Relaxed structures from a DFT study of a neutral Ge atom on Si's site in H-covered Si(001)-2×1, strained by −1.5% in its plane

They can include metastable forms and reference structures, such as a clean host or a free molecule. Learned potentials proposed many of the starting structures, and made any amorphous part.

A slab (GeH48Si223), relaxed in r2SCAN+rVV10 with the first 64 atoms held:
272
Lattice="15.1441 0 0 0 15.1441 0 0 0 32.5" pbc="T T F"
H 1.122 1.893 6
H 2.664 1.893 6
H 4.908 1.893 6
H 6.45 1.893 6
H 8.694 1.893 6
H 10.236 1.893 6
H 12.48 1.893 6
H 14.022 1.893 6
H 1.122 5.679 6
H 2.664 5.679 6
H 4.908 5.679 6
H 6.45 5.679 6
H 8.694 5.679 6
H 10.236 5.679 6
H 12.48 5.679 6
H 14.022 5.679 6
H 1.122 9.465 6
H 2.664 9.465 6
H 4.908 9.465 6
H 6.45 9.465 6
H 8.694 9.465 6
H 10.236 9.465 6
H 12.48 9.465 6
H 14.022 9.465 6
H 1.122 13.251 6
H 2.664 13.251 6
H 4.908 13.251 6
H 6.45 13.251 6
H 8.694 13.251 6
H 10.236 13.251 6
H 12.48 13.251 6
H 14.022 13.251 6
Si 0 1.893 6.98
Si 3.786 1.893 6.98
Si 7.572 1.893 6.98
Si 11.358 1.893 6.98
Si 0 5.679 6.98
Si 3.786 5.679 6.98
Si 7.572 5.679 6.98
Si 11.358 5.679 6.98
Si 0 9.465 6.98
Si 3.786 9.465 6.98
Si 7.572 9.465 6.98
Si 11.358 9.465 6.98
Si 0 13.251 6.98
Si 3.786 13.251 6.98
Si 7.572 13.251 6.98
Si 11.358 13.251 6.98
Si 0 0 8.354
Si 3.786 0 8.354
Si 7.572 0 8.354
Si 11.358 0 8.354
Si 0 3.786 8.354
Si 3.786 3.786 8.354
Si 7.572 3.786 8.354
Si 11.358 3.786 8.354
Si 0 7.572 8.354
Si 3.786 7.572 8.354
Si 7.572 7.572 8.354
Si 11.358 7.572 8.354
Si 0 11.358 8.354
Si 3.786 11.358 8.354
Si 7.572 11.358 8.354
Si 11.358 11.358 8.354
Si 1.893 0 9.723
Si 5.679 0 9.729
Si 9.465 0 9.723
Si 13.251 0 9.729
Si 1.893 3.786 9.723
Si 5.679 3.786 9.729
Si 9.465 3.786 9.723
Si 13.251 3.786 9.729
Si 1.893 7.572 9.723
Si 5.679 7.572 9.729
Si 9.465 7.572 9.723
Si 13.251 7.572 9.729
Si 1.893 11.358 9.723
Si 5.679 11.358 9.729
Si 9.465 11.358 9.723
Si 13.251 11.358 9.729
Si 1.893 1.893 11.094
Si 5.679 1.893 11.105
Si 9.465 1.893 11.094
Si 13.251 1.893 11.105
Si 1.893 5.679 11.094
Si 5.679 5.679 11.105
Si 9.465 5.679 11.094
Si 13.251 5.679 11.105
Si 1.893 9.465 11.094
Si 5.679 9.465 11.105
Si 9.465 9.465 11.094
Si 13.251 9.465 11.105
Si 1.893 13.251 11.094
Si 5.679 13.251 11.105
Si 9.465 13.251 11.094
Si 13.251 13.251 11.105
Si 0.007 1.893 12.473
Si 3.779 1.893 12.473
Si 7.579 1.893 12.473
Si 11.351 1.893 12.473
Si 0.007 5.679 12.473
Si 3.779 5.679 12.473
Si 7.579 5.679 12.473
Si 11.351 5.679 12.473
Si 0.007 9.465 12.473
Si 3.779 9.465 12.473
Si 7.579 9.465 12.473
Si 11.351 9.465 12.473
Si 0.007 13.25 12.473
Si 3.779 13.251 12.473
Si 7.579 13.251 12.473
Si 11.351 13.251 12.473
Si 0.011 0 13.847
Si 3.775 0 13.847
Si 7.583 0 13.847
Si 11.347 0 13.847
Si 0.011 3.786 13.848
Si 3.775 3.787 13.848
Si 7.583 3.786 13.848
Si 11.347 3.786 13.848
Si 0.011 7.572 13.848
Si 3.775 7.572 13.848
Si 7.583 7.572 13.848
Si 11.347 7.572 13.848
Si 0.011 11.357 13.848
Si 3.775 11.358 13.848
Si 7.583 11.358 13.848
Si 11.347 11.358 13.848
Si 1.893 0 15.243
Si 5.679 0 15.199
Si 9.465 0 15.244
Si 13.251 0 15.199
Si 1.893 3.786 15.244
Si 5.679 3.786 15.199
Si 9.465 3.786 15.245
Si 13.251 3.787 15.199
Si 1.893 7.572 15.244
Si 5.679 7.572 15.2
Si 9.465 7.572 15.245
Si 13.251 7.572 15.199
Si 1.893 11.358 15.244
Si 5.679 11.358 15.199
Si 9.465 11.358 15.245
Si 13.251 11.358 15.2
Si 1.893 1.893 16.627
Si 5.679 1.893 16.565
Si 9.465 1.893 16.628
Si 13.252 1.893 16.564
Si 1.893 5.679 16.628
Si 5.679 5.679 16.565
Si 9.465 5.679 16.628
Si 13.251 5.68 16.565
Si 1.893 9.465 16.628
Si 5.679 9.465 16.565
Si 9.465 9.465 16.628
Si 13.251 9.465 16.565
Si 1.893 13.251 16.627
Si 5.679 13.251 16.565
Si 9.465 13.251 16.628
Si 13.251 13.251 16.564
Si 3.819 1.893 17.969
Si 7.54 1.894 17.971
Si 11.391 1.893 17.969
Si 15.112 1.893 17.97
Si 3.819 5.679 17.971
Si 7.539 5.68 17.971
Si 11.391 5.68 17.972
Si 15.111 5.679 17.97
Si 3.819 9.465 17.971
Si 7.539 9.465 17.971
Si 11.39 9.464 17.972
Si 15.111 9.465 17.971
Si 3.819 13.251 17.969
Si 7.539 13.251 17.971
Si 11.391 13.251 17.969
Si 15.111 13.251 17.969
Si 3.833 0 19.344
Si 7.524 0 19.344
Si 11.406 0 19.344
Si 15.096 0 19.344
Si 3.833 3.785 19.344
Si 7.525 3.787 19.346
Si 11.406 3.785 19.344
Si 15.097 3.786 19.344
Si 3.834 7.572 19.347
Si 7.524 7.572 19.346
Si 11.404 7.572 19.348
Si 15.096 7.572 19.346
Si 3.833 11.359 19.344
Si 7.525 11.358 19.346
Si 11.406 11.359 19.344
Si 15.097 11.359 19.344
Si 1.893 0 20.623
Si 9.466 0 20.622
Si 1.893 3.786 20.623
Si 9.467 3.786 20.625
Si 1.893 7.572 20.624
Si 9.463 7.572 20.629
Si 1.893 11.358 20.623
Si 9.467 11.358 20.624
Si 5.678 0 20.81
Si 13.251 0 20.811
Si 5.678 3.785 20.81
Si 13.252 3.785 20.81
Si 5.68 7.572 20.814
Si 13.25 7.572 20.813
Si 5.678 11.359 20.81
Si 13.252 11.359 20.81
Si 1.893 1.893 21.963
Si 9.466 1.892 21.963
Si 1.892 5.679 21.964
Si 9.464 5.678 21.968
Si 1.892 9.465 21.964
Si 9.464 9.467 21.968
Si 1.893 13.251 21.963
Si 9.466 13.252 21.963
Si 5.678 1.892 22.219
Si 13.251 1.893 22.219
Si 5.677 5.677 22.22
Si 13.251 5.677 22.218
Si 5.677 9.468 22.22
Si 13.251 9.467 22.218
Si 5.678 13.252 22.219
Si 13.251 13.251 22.219
Si 0.103 1.893 23.471
Si 3.682 1.893 23.471
Si 7.675 1.887 23.469
Si 11.255 1.893 23.471
Si 0.103 5.678 23.471
Si 3.681 5.679 23.472
Si 7.672 5.658 23.469
Si 11.257 5.676 23.474
Si 0.102 9.466 23.471
Si 3.681 9.466 23.472
Si 7.672 9.486 23.469
Si 11.257 9.468 23.474
Si 0.103 13.251 23.471
Si 3.682 13.251 23.471
Si 7.675 13.256 23.469
Si 11.255 13.252 23.471
Si 0.693 0 24.714
Si 3.092 0 24.714
Si 8.266 0 24.714
Si 10.665 0 24.714
Si 0.693 3.785 24.714
Si 3.092 3.786 24.715
Si 8.264 3.774 24.716
Si 10.663 3.783 24.716
Si 0.692 7.572 24.714
Si 3.091 7.572 24.714
Si 10.698 7.572 24.721
Si 0.693 11.358 24.714
Si 3.092 11.359 24.715
Si 8.264 11.37 24.716
Si 10.663 11.361 24.716
Ge 8.261 7.572 24.752
H 0.133 0 26.098
H 3.652 0 26.098
H 7.704 0 26.097
H 11.225 0 26.097
H 0.132 3.785 26.098
H 3.653 3.786 26.098
H 7.701 3.775 26.099
H 11.224 3.781 26.1
H 0.131 7.572 26.097
H 3.651 7.573 26.098
H 11.267 7.572 26.1
H 0.132 11.359 26.098
H 3.652 11.359 26.098
H 7.702 11.368 26.099
H 11.224 11.363 26.1
H 7.684 7.572 26.173

A slab (GeH48Si223), relaxed in r2SCAN+rVV10 with the first 64 atoms held:
272
Lattice="15.1441 0 0 0 15.1441 0 0 0 32.5" pbc="T T F"
H 1.122 1.893 6
H 2.664 1.893 6
H 4.908 1.893 6
H 6.45 1.893 6
H 8.694 1.893 6
H 10.236 1.893 6
H 12.48 1.893 6
H 14.022 1.893 6
H 1.122 5.679 6
H 2.664 5.679 6
H 4.908 5.679 6
H 6.45 5.679 6
H 8.694 5.679 6
H 10.236 5.679 6
H 12.48 5.679 6
H 14.022 5.679 6
H 1.122 9.465 6
H 2.664 9.465 6
H 4.908 9.465 6
H 6.45 9.465 6
H 8.694 9.465 6
H 10.236 9.465 6
H 12.48 9.465 6
H 14.022 9.465 6
H 1.122 13.251 6
H 2.664 13.251 6
H 4.908 13.251 6
H 6.45 13.251 6
H 8.694 13.251 6
H 10.236 13.251 6
H 12.48 13.251 6
H 14.022 13.251 6
Si 0 1.893 6.98
Si 3.786 1.893 6.98
Si 7.572 1.893 6.98
Si 11.358 1.893 6.98
Si 0 5.679 6.98
Si 3.786 5.679 6.98
Si 7.572 5.679 6.98
Si 11.358 5.679 6.98
Si 0 9.465 6.98
Si 3.786 9.465 6.98
Si 7.572 9.465 6.98
Si 11.358 9.465 6.98
Si 0 13.251 6.98
Si 3.786 13.251 6.98
Si 7.572 13.251 6.98
Si 11.358 13.251 6.98
Si 0 0 8.354
Si 3.786 0 8.354
Si 7.572 0 8.354
Si 11.358 0 8.354
Si 0 3.786 8.354
Si 3.786 3.786 8.354
Si 7.572 3.786 8.354
Si 11.358 3.786 8.354
Si 0 7.572 8.354
Si 3.786 7.572 8.354
Si 7.572 7.572 8.354
Si 11.358 7.572 8.354
Si 0 11.358 8.354
Si 3.786 11.358 8.354
Si 7.572 11.358 8.354
Si 11.358 11.358 8.354
Si 1.893 0 9.723
Si 5.679 0 9.729
Si 9.465 0 9.723
Si 13.251 0 9.729
Si 1.893 3.786 9.723
Si 5.679 3.786 9.729
Si 9.465 3.786 9.723
Si 13.251 3.786 9.729
Si 1.893 7.572 9.723
Si 5.679 7.572 9.729
Si 9.465 7.572 9.723
Si 13.251 7.572 9.729
Si 1.893 11.358 9.723
Si 5.679 11.358 9.729
Si 9.465 11.358 9.723
Si 13.251 11.358 9.729
Si 1.893 1.893 11.094
Si 5.679 1.893 11.105
Si 9.465 1.893 11.094
Si 13.251 1.893 11.105
Si 1.893 5.679 11.093
Si 5.679 5.679 11.105
Si 9.465 5.679 11.094
Si 13.251 5.679 11.105
Si 1.893 9.465 11.094
Si 5.679 9.465 11.105
Si 9.465 9.465 11.094
Si 13.251 9.465 11.105
Si 1.893 13.251 11.093
Si 5.679 13.251 11.105
Si 9.465 13.251 11.094
Si 13.251 13.251 11.105
Si 0.007 1.893 12.473
Si 3.779 1.893 12.473
Si 7.579 1.893 12.474
Si 11.351 1.893 12.473
Si 0.007 5.679 12.473
Si 3.779 5.679 12.473
Si 7.579 5.679 12.473
Si 11.351 5.679 12.473
Si 0.007 9.465 12.473
Si 3.779 9.465 12.473
Si 7.579 9.465 12.473
Si 11.351 9.465 12.473
Si 0.007 13.251 12.472
Si 3.779 13.251 12.474
Si 7.579 13.251 12.473
Si 11.351 13.251 12.473
Si 0.011 -0.001 13.847
Si 3.775 0.001 13.848
Si 7.583 0 13.848
Si 11.346 0 13.848
Si 0.011 3.786 13.847
Si 3.775 3.786 13.848
Si 7.583 3.786 13.848
Si 11.347 3.786 13.848
Si 0.011 7.572 13.847
Si 3.775 7.572 13.848
Si 7.583 7.572 13.848
Si 11.347 7.572 13.848
Si 0.011 11.358 13.847
Si 3.775 11.358 13.848
Si 7.583 11.358 13.848
Si 11.346 11.358 13.848
Si 1.893 -0.001 15.244
Si 5.679 0 15.2
Si 9.465 0 15.245
Si 13.251 0 15.198
Si 1.893 3.786 15.244
Si 5.679 3.786 15.2
Si 9.465 3.786 15.245
Si 13.251 3.786 15.199
Si 1.893 7.572 15.244
Si 5.679 7.572 15.2
Si 9.465 7.572 15.245
Si 13.251 7.572 15.199
Si 1.893 11.359 15.244
Si 5.679 11.358 15.2
Si 9.465 11.358 15.245
Si 13.251 11.358 15.198
Si 1.892 1.892 16.626
Si 5.679 1.893 16.565
Si 9.465 1.893 16.628
Si 13.251 1.893 16.563
Si 1.893 5.679 16.628
Si 5.679 5.679 16.565
Si 9.465 5.679 16.629
Si 13.251 5.679 16.565
Si 1.892 9.466 16.626
Si 5.68 9.465 16.565
Si 9.464 9.465 16.628
Si 13.251 9.466 16.563
Si 1.895 13.251 16.628
Si 5.68 13.251 16.566
Si 9.465 13.251 16.628
Si 13.251 13.251 16.564
Si 3.818 1.892 17.969
Si 7.539 1.894 17.972
Si 11.392 1.893 17.969
Si 15.111 1.893 17.969
Si 3.819 5.679 17.971
Si 7.539 5.679 17.972
Si 11.391 5.679 17.971
Si 15.111 5.679 17.97
Si 3.818 9.466 17.969
Si 7.539 9.464 17.972
Si 11.392 9.465 17.969
Si 15.111 9.465 17.969
Si 3.82 13.251 17.972
Si 7.539 13.251 17.972
Si 11.391 13.251 17.97
Si 15.112 13.251 17.969
Si 3.835 0.001 19.346
Si 7.525 0.001 19.346
Si 11.406 0 19.344
Si 15.098 0 19.343
Si 3.831 3.784 19.343
Si 7.524 3.787 19.348
Si 11.405 3.785 19.345
Si 15.095 3.786 19.344
Si 3.831 7.574 19.343
Si 7.524 7.571 19.348
Si 11.405 7.573 19.344
Si 15.095 7.572 19.344
Si 3.835 11.358 19.346
Si 7.525 11.358 19.346
Si 11.406 11.358 19.344
Si 15.098 11.358 19.343
Si 1.894 0 20.624
Si 9.467 0.001 20.624
Si 1.891 3.785 20.623
Si 9.466 3.786 20.626
Si 1.891 7.573 20.623
Si 9.466 7.572 20.626
Si 1.894 11.358 20.624
Si 9.466 11.357 20.624
Si 5.68 0.001 20.814
Si 13.253 -0.001 20.809
Si 5.675 3.783 20.81
Si 13.25 3.786 20.811
Si 5.675 7.575 20.81
Si 13.25 7.572 20.811
Si 5.68 11.357 20.814
Si 13.253 11.359 20.809
Si 1.894 1.893 21.964
Si 9.467 1.893 21.967
Si 1.883 5.679 21.961
Si 9.477 5.679 21.963
Si 1.894 9.465 21.964
Si 9.467 9.465 21.967
Si 1.894 13.251 21.964
Si 9.467 13.251 21.963
Si 5.681 1.894 22.224
Si 13.253 1.891 22.217
Si 5.649 5.679 22.207
Si 13.249 5.679 22.221
Si 5.681 9.464 22.224
Si 13.253 9.467 22.217
Si 5.68 13.251 22.22
Si 13.253 13.251 22.217
Si 0.103 1.892 23.47
Si 3.682 1.893 23.473
Si 7.679 1.886 23.476
Si 11.26 1.891 23.471
Si 0.098 5.679 23.472
Si 3.668 5.679 23.47
Ge 7.656 5.679 23.5
Si 11.256 5.679 23.476
Si 0.103 9.466 23.47
Si 3.682 9.465 23.473
Si 7.679 9.472 23.476
Si 11.26 9.468 23.471
Si 0.104 13.251 23.47
Si 3.684 13.251 23.472
Si 7.678 13.251 23.47
Si 11.258 13.251 23.469
Si 0.693 -0.001 24.714
Si 3.092 0 24.715
Si 0.689 3.785 24.714
Si 3.088 3.786 24.715
Si 8.282 3.753 24.744
Si 10.678 3.78 24.72
Si 0.689 7.573 24.714
Si 3.087 7.573 24.715
Si 8.282 7.605 24.744
Si 10.678 7.578 24.72
Si 0.693 11.358 24.714
Si 3.092 11.358 24.715
Si 8.27 11.364 24.715
Si 10.669 11.36 24.714
Si 8.27 15.138 24.715
Si 10.669 15.142 24.714
H 0.132 0 26.098
H 3.652 0 26.099
H 7.729 3.746 26.13
H 0.128 3.783 26.097
H 3.649 3.79 26.098
H 11.252 3.78 26.098
H 0.127 7.574 26.097
H 3.649 7.569 26.098
H 7.729 7.612 26.13
H 11.252 7.578 26.098
H 0.132 11.358 26.097
H 3.652 11.359 26.099
H 7.71 11.363 26.099
H 11.23 11.361 26.097
H 7.709 15.138 26.099
H 11.23 15.141 26.097

A slab (GeH48Si223), relaxed in r2SCAN+rVV10 with the first 64 atoms held:
272
Lattice="15.1441 0 0 0 15.1441 0 0 0 32.5" pbc="T T F"
H 1.122 1.893 6
H 2.664 1.893 6
H 4.908 1.893 6
H 6.45 1.893 6
H 8.694 1.893 6
H 10.236 1.893 6
H 12.48 1.893 6
H 14.022 1.893 6
H 1.122 5.679 6
H 2.664 5.679 6
H 4.908 5.679 6
H 6.45 5.679 6
H 8.694 5.679 6
H 10.236 5.679 6
H 12.48 5.679 6
H 14.022 5.679 6
H 1.122 9.465 6
H 2.664 9.465 6
H 4.908 9.465 6
H 6.45 9.465 6
H 8.694 9.465 6
H 10.236 9.465 6
H 12.48 9.465 6
H 14.022 9.465 6
H 1.122 13.251 6
H 2.664 13.251 6
H 4.908 13.251 6
H 6.45 13.251 6
H 8.694 13.251 6
H 10.236 13.251 6
H 12.48 13.251 6
H 14.022 13.251 6
Si 0 1.893 6.98
Si 3.786 1.893 6.98
Si 7.572 1.893 6.98
Si 11.358 1.893 6.98
Si 0 5.679 6.98
Si 3.786 5.679 6.98
Si 7.572 5.679 6.98
Si 11.358 5.679 6.98
Si 0 9.465 6.98
Si 3.786 9.465 6.98
Si 7.572 9.465 6.98
Si 11.358 9.465 6.98
Si 0 13.251 6.98
Si 3.786 13.251 6.98
Si 7.572 13.251 6.98
Si 11.358 13.251 6.98
Si 0 0 8.354
Si 3.786 0 8.354
Si 7.572 0 8.354
Si 11.358 0 8.354
Si 0 3.786 8.354
Si 3.786 3.786 8.354
Si 7.572 3.786 8.354
Si 11.358 3.786 8.354
Si 0 7.572 8.354
Si 3.786 7.572 8.354
Si 7.572 7.572 8.354
Si 11.358 7.572 8.354
Si 0 11.358 8.354
Si 3.786 11.358 8.354
Si 7.572 11.358 8.354
Si 11.358 11.358 8.354
Si 1.893 0 9.723
Si 5.679 0 9.729
Si 9.465 0 9.723
Si 13.251 0 9.729
Si 1.893 3.786 9.723
Si 5.679 3.786 9.729
Si 9.465 3.786 9.723
Si 13.251 3.786 9.729
Si 1.893 7.572 9.723
Si 5.679 7.572 9.729
Si 9.465 7.572 9.723
Si 13.251 7.572 9.729
Si 1.893 11.358 9.723
Si 5.679 11.358 9.729
Si 9.465 11.358 9.723
Si 13.251 11.358 9.729
Si 1.893 1.893 11.094
Si 5.679 1.893 11.105
Si 9.465 1.893 11.094
Si 13.251 1.893 11.105
Si 1.893 5.679 11.094
Si 5.679 5.679 11.105
Si 9.465 5.679 11.094
Si 13.251 5.679 11.105
Si 1.893 9.465 11.094
Si 5.679 9.465 11.105
Si 9.465 9.465 11.094
Si 13.251 9.465 11.105
Si 1.893 13.251 11.094
Si 5.679 13.251 11.105
Si 9.465 13.251 11.094
Si 13.251 13.251 11.104
Si 0.007 1.893 12.474
Si 3.779 1.893 12.473
Si 7.579 1.893 12.474
Si 11.351 1.893 12.474
Si 0.007 5.679 12.473
Si 3.779 5.679 12.473
Si 7.579 5.679 12.473
Si 11.351 5.679 12.473
Si 0.007 9.465 12.474
Si 3.779 9.465 12.473
Si 7.579 9.465 12.473
Si 11.351 9.465 12.474
Si 0.006 13.251 12.473
Si 3.779 13.251 12.473
Si 7.579 13.251 12.473
Si 11.352 13.251 12.473
Si 0.011 -0.001 13.847
Si 3.775 0 13.847
Si 7.583 0 13.848
Si 11.348 0 13.847
Si 0.011 3.786 13.848
Si 3.775 3.786 13.848
Si 7.583 3.786 13.848
Si 11.347 3.787 13.848
Si 0.011 7.571 13.848
Si 3.775 7.572 13.848
Si 7.583 7.572 13.848
Si 11.347 7.572 13.848
Si 0.01 11.358 13.847
Si 3.775 11.359 13.847
Si 7.583 11.358 13.848
Si 11.347 11.359 13.847
Si 1.893 -0.001 15.243
Si 5.679 0 15.2
Si 9.466 -0.001 15.243
Si 13.251 0 15.2
Si 1.893 3.786 15.245
Si 5.679 3.786 15.2
Si 9.465 3.786 15.245
Si 13.251 3.786 15.2
Si 1.893 7.572 15.245
Si 5.679 7.572 15.2
Si 9.465 7.572 15.245
Si 13.251 7.572 15.2
Si 1.893 11.359 15.243
Si 5.679 11.358 15.2
Si 9.466 11.359 15.243
Si 13.251 11.358 15.2
Si 1.892 1.892 16.626
Si 5.679 1.893 16.566
Si 9.466 1.892 16.626
Si 13.251 1.893 16.566
Si 1.894 5.679 16.629
Si 5.679 5.679 16.565
Si 9.464 5.679 16.629
Si 13.251 5.679 16.566
Si 1.892 9.466 16.626
Si 5.679 9.465 16.566
Si 9.466 9.467 16.626
Si 13.251 9.465 16.566
Si 1.894 13.251 16.628
Si 5.679 13.251 16.566
Si 9.464 13.251 16.628
Si 13.251 13.251 16.565
Si 3.816 1.891 17.968
Si 7.542 1.891 17.968
Si 11.391 1.893 17.971
Si 15.112 1.894 17.971
Si 3.82 5.679 17.972
Si 7.538 5.679 17.972
Si 11.391 5.679 17.971
Si 15.112 5.679 17.971
Si 3.816 9.467 17.968
Si 7.542 9.467 17.968
Si 11.39 9.464 17.971
Si 15.112 9.465 17.971
Si 3.819 13.251 17.972
Si 7.539 13.251 17.972
Si 11.39 13.251 17.969
Si 15.112 13.251 17.969
Si 3.834 0 19.346
Si 7.524 0.001 19.346
Si 11.405 0 19.344
Si 15.097 0 19.344
Si 3.83 3.783 19.343
Si 7.528 3.783 19.343
Si 11.405 3.786 19.346
Si 15.098 3.787 19.346
Si 3.83 7.575 19.343
Si 7.528 7.575 19.343
Si 11.405 7.572 19.346
Si 15.098 7.572 19.346
Si 3.834 11.358 19.346
Si 7.524 11.358 19.346
Si 11.405 11.358 19.344
Si 15.097 11.358 19.344
Si 1.893 0 20.625
Si 9.465 0 20.625
Si 1.893 3.787 20.628
Si 9.465 3.787 20.628
Si 1.893 7.571 20.628
Si 9.465 7.571 20.628
Si 1.893 11.358 20.625
Si 9.465 11.358 20.625
Si 5.679 3.761 20.798
Si 13.251 3.786 20.811
Si 5.679 7.597 20.798
Si 13.251 7.572 20.811
Si 5.679 11.36 20.814
Si 13.251 11.36 20.808
Si 5.679 15.142 20.814
Si 13.251 15.143 20.808
Si 1.892 1.893 21.966
Si 9.466 1.893 21.966
Si 1.886 5.679 21.972
Si 9.472 5.679 21.972
Si 1.892 9.465 21.966
Si 9.466 9.465 21.966
Si 1.893 13.251 21.964
Si 9.465 13.251 21.964
Si 5.679 1.888 22.225
Si 13.251 1.89 22.215
Ge 5.679 5.679 22.235
Si 13.251 5.679 22.22
Si 5.679 9.47 22.225
Si 13.251 9.468 22.215
Si 5.679 13.251 22.221
Si 13.251 13.251 22.218
Si 0.1 1.89 23.47
Si 3.68 1.895 23.475
Si 7.678 1.895 23.475
Si 11.259 1.891 23.47
Si 0.096 5.679 23.477
Si 3.652 5.679 23.502
Si 7.706 5.679 23.502
Si 11.262 5.679 23.477
Si 0.1 9.468 23.47
Si 3.68 9.463 23.475
Si 7.678 9.463 23.475
Si 11.258 9.468 23.47
Si 0.103 13.251 23.471
Si 3.682 13.251 23.472
Si 7.676 13.251 23.473
Si 11.256 13.251 23.471
Si 0.692 -0.001 24.715
Si 3.091 0 24.715
Si 8.267 0 24.716
Si 10.666 -0.001 24.714
Si 0.678 3.782 24.719
Si 3.076 3.778 24.731
Si 8.282 3.777 24.731
Si 10.68 3.782 24.719
Si 0.678 7.576 24.719
Si 3.076 7.581 24.731
Si 8.282 7.581 24.731
Si 10.68 7.577 24.719
Si 0.692 11.359 24.715
Si 3.091 11.359 24.715
Si 8.267 11.358 24.716
Si 10.667 11.359 24.715
H 0.13 -0.001 26.098
H 3.65 -0.001 26.099
H 7.708 -0.001 26.1
H 11.227 -0.001 26.098
H 0.109 3.777 26.099
H 3.634 3.77 26.116
H 7.725 3.769 26.116
H 11.25 3.778 26.099
H 0.109 7.58 26.099
H 3.633 7.589 26.116
H 7.725 7.588 26.116
H 11.249 7.581 26.099
H 0.13 11.359 26.098
H 3.65 11.359 26.099
H 7.708 11.358 26.1
H 11.228 11.359 26.098
